Relaxed crystal structures

NiRh4Ga3 (Pmmm), relaxed in r2SCAN:
{"group": "Pmmm", "cell": {"a": 2.991, "b": 4.202, "c": 8.429}, "sites": [["Ni", "1a", 0, 0, 0], ["Rh", "1f", 0.5, 0.5, 0], ["Rh", "1h", 0.5, 0.5, 0.5], ["Rh", "2s", 0.5, 0, 0.2528], ["Ga", "1c", 0, 0, 0.5], ["Ga", "2r", 0, 0.5, 0.2417]]}

MgRh3Ga2 (P-3m1), relaxed in r2SCAN:
{"group": "P-3m1", "cell": {"a": 4.27, "c": 5.216}, "sites": [["Mg", "1a", 0, 0, 0], ["Ga", "2d", "1/3", "2/3", 0.3188], ["Rh", "1b", 0, 0, 0.5], ["Rh", "2d", "1/3", "2/3", 0.8182]]}

LiRh3Ga2 (P-3m1), relaxed in r2SCAN:
{"group": "P-3m1", "cell": {"a": 4.191, "c": 5.139}, "sites": [["Li", "1a", 0, 0, 0], ["Ga", "2d", "1/3", "2/3", 0.3131], ["Rh", "1b", 0, 0, 0.5], ["Rh", "2d", "1/3", "2/3", 0.8226]]}

Rh3CuGa2 (P-3m1), relaxed in r2SCAN:
{"group": "P-3m1", "cell": {"a": 4.203, "c": 5.177}, "sites": [["Cu", "1a", 0, 0, 0], ["Ga", "2d", "1/3", "2/3", 0.3158], ["Rh", "1b", 0, 0, 0.5], ["Rh", "2d", "1/3", "2/3", 0.8228]]}

NaRh3Ga2 (P-3m1), relaxed in r2SCAN:
{"group": "P-3m1", "cell": {"a": 4.283, "c": 5.286}, "sites": [["Na", "1a", 0, 0, 0], ["Ga", "2d", "1/3", "2/3", 0.3125], ["Rh", "1b", 0, 0, 0.5], ["Rh", "2d", "1/3", "2/3", 0.8075]]}

ScRh3Ga2 (P-3m1), relaxed in r2SCAN:
{"group": "P-3m1", "cell": {"a": 4.341, "c": 5.279}, "sites": [["Sc", "1a", 0, 0, 0], ["Ga", "2d", "1/3", "2/3", 0.3234], ["Rh", "1b", 0, 0, 0.5], ["Rh", "2d", "1/3", "2/3", 0.8148]]}

LiRh3Ga2 (Cmmm), relaxed in r2SCAN:
{"group": "Cmmm", "cell": {"a": 12.582, "b": 4.19, "c": 2.982}, "sites": [["Li", "2a", 0, 0, 0], ["Ga", "4g", 0.3396, 0, 0], ["Rh", "2c", 0.5, 0, 0.5], ["Rh", "4h", 0.1709, 0, 0.5]]}

LiRh3Ga2 (P-6m2), relaxed in r2SCAN:
{"group": "P-6m2", "cell": {"a": 4.201, "c": 5.334}, "sites": [["Rh", "2g", 0, 0, 0.2472], ["Ga", "1c", "1/3", "2/3", 0], ["Li", "1e", "2/3", "1/3", 0], ["Rh", "1d", "1/3", "2/3", 0.5], ["Ga", "1f", "2/3", "1/3", 0.5]]}
